Relaxed crystal structures

NaMgAlF6 (Pc), relaxed in r2SCAN:
{"group": "Pn", "cell": {"a": 5.209, "b": 5.288, "c": 7.426, "beta": 89.96}, "sites": [["Na", "2a", 0.99, 0.7909, 0.25], ["Al", "2a", -0.0008, 0.2524, 0.0004], ["Mg", "2a", 0.4989, 0.7438, 0.0001], ["F", "2a", 0.0615, 0.2357, 0.2388], ["F", "2a", 0.9267, 0.2618, 0.7619], ["F", "2a", 0.7277, 0.0422, 0.0306], ["F", "2a", 0.2773, 0.4488, 0.9622], ["F", "2a", 0.2052, 0.9789, 0.9685], ["F", "2a", 0.8029, 0.5278, 0.0382]]}

NaAl2OF5 (P4/mmm), relaxed in r2SCAN:
{"group": "P4/mmm", "cell": {"a": 3.681, "c": 7.137}, "sites": [["Na", "1a", 0, 0, 0], ["O", "1c", 0.5, 0.5, 0], ["Al", "2h", 0.5, 0.5, 0.2472], ["F", "1d", 0.5, 0.5, 0.5], ["F", "4i", 0, 0.5, 0.2599]]}

NaLu2OF5 (P1), relaxed in r2SCAN:
{"group": "P1", "cell": {"a": 5.924, "b": 5.922, "c": 3.438, "alpha": 90.11, "beta": 89.93, "gamma": 120.63}, "sites": [["Lu", "1a", 0.01, 0.01, 0], ["Lu", "1a", 0.6328, 0.3125, 0.511], ["Na", "1a", 0.314, 0.6361, 0.2754], ["O", "1a", 0.2384, 0.2431, 0.5041], ["F", "1a", 0.7081, 0.9617, 0.506], ["F", "1a", 0.0008, 0.7212, 0.5067], ["F", "1a", 0.4074, 0.026, 0.0065], ["F", "1a", 0.9075, 0.3369, 0.0098], ["F", "1a", 0.6403, 0.5734, 0.0095]]}

NaMgAlF6 (P21), relaxed in r2SCAN:
{"group": "P2_1", "cell": {"a": 5.233, "b": 5.275, "c": 7.507, "beta": 90.14}, "sites": [["Na", "2a", 0.7504, 0.04, -0.0002], ["Al", "2a", 0.7492, 0.5126, 0.7484], ["Mg", "2a", 0.2504, 0.0136, 0.7308], ["F", "2a", 0.8056, 0.5032, 0.9943], ["F", "2a", 0.6884, 0.5216, 0.5192], ["F", "2a", 0.4798, 0.3018, 0.7936], ["F", "2a", 0.0227, 0.7167, 0.7379], ["F", "2a", 0.9515, 0.2376, 0.7373], ["F", "2a", 0.5399, 0.7805, 0.7938]]}

NaLi2MgF5 (Cmcm), relaxed in r2SCAN:
{"group": "Cmcm", "cell": {"a": 2.928, "b": 9.625, "c": 12.829}, "sites": [["Mg", "4a", 0, 0, 0], ["Li", "8f", 0, 0.263, 0.1241], ["Na", "4c", 0, 0.5103, 0.25], ["F", "4c", 0, 0.1804, 0.25], ["F", "8f", 0, 0.3742, 0.5488], ["F", "8f", 0, 0.1011, 0.6316]]}

NaBeAlF6 (F-43m), relaxed in r2SCAN:
{"group": "F-43m", "cell": {"a": 7.107}, "sites": [["Na", "4c", 0.25, 0.25, 0.25], ["Al", "4a", 0, 0, 0], ["Be", "4b", 0.5, 0.5, 0.5], ["F", "24f", 0.2534, 0, 0]]}
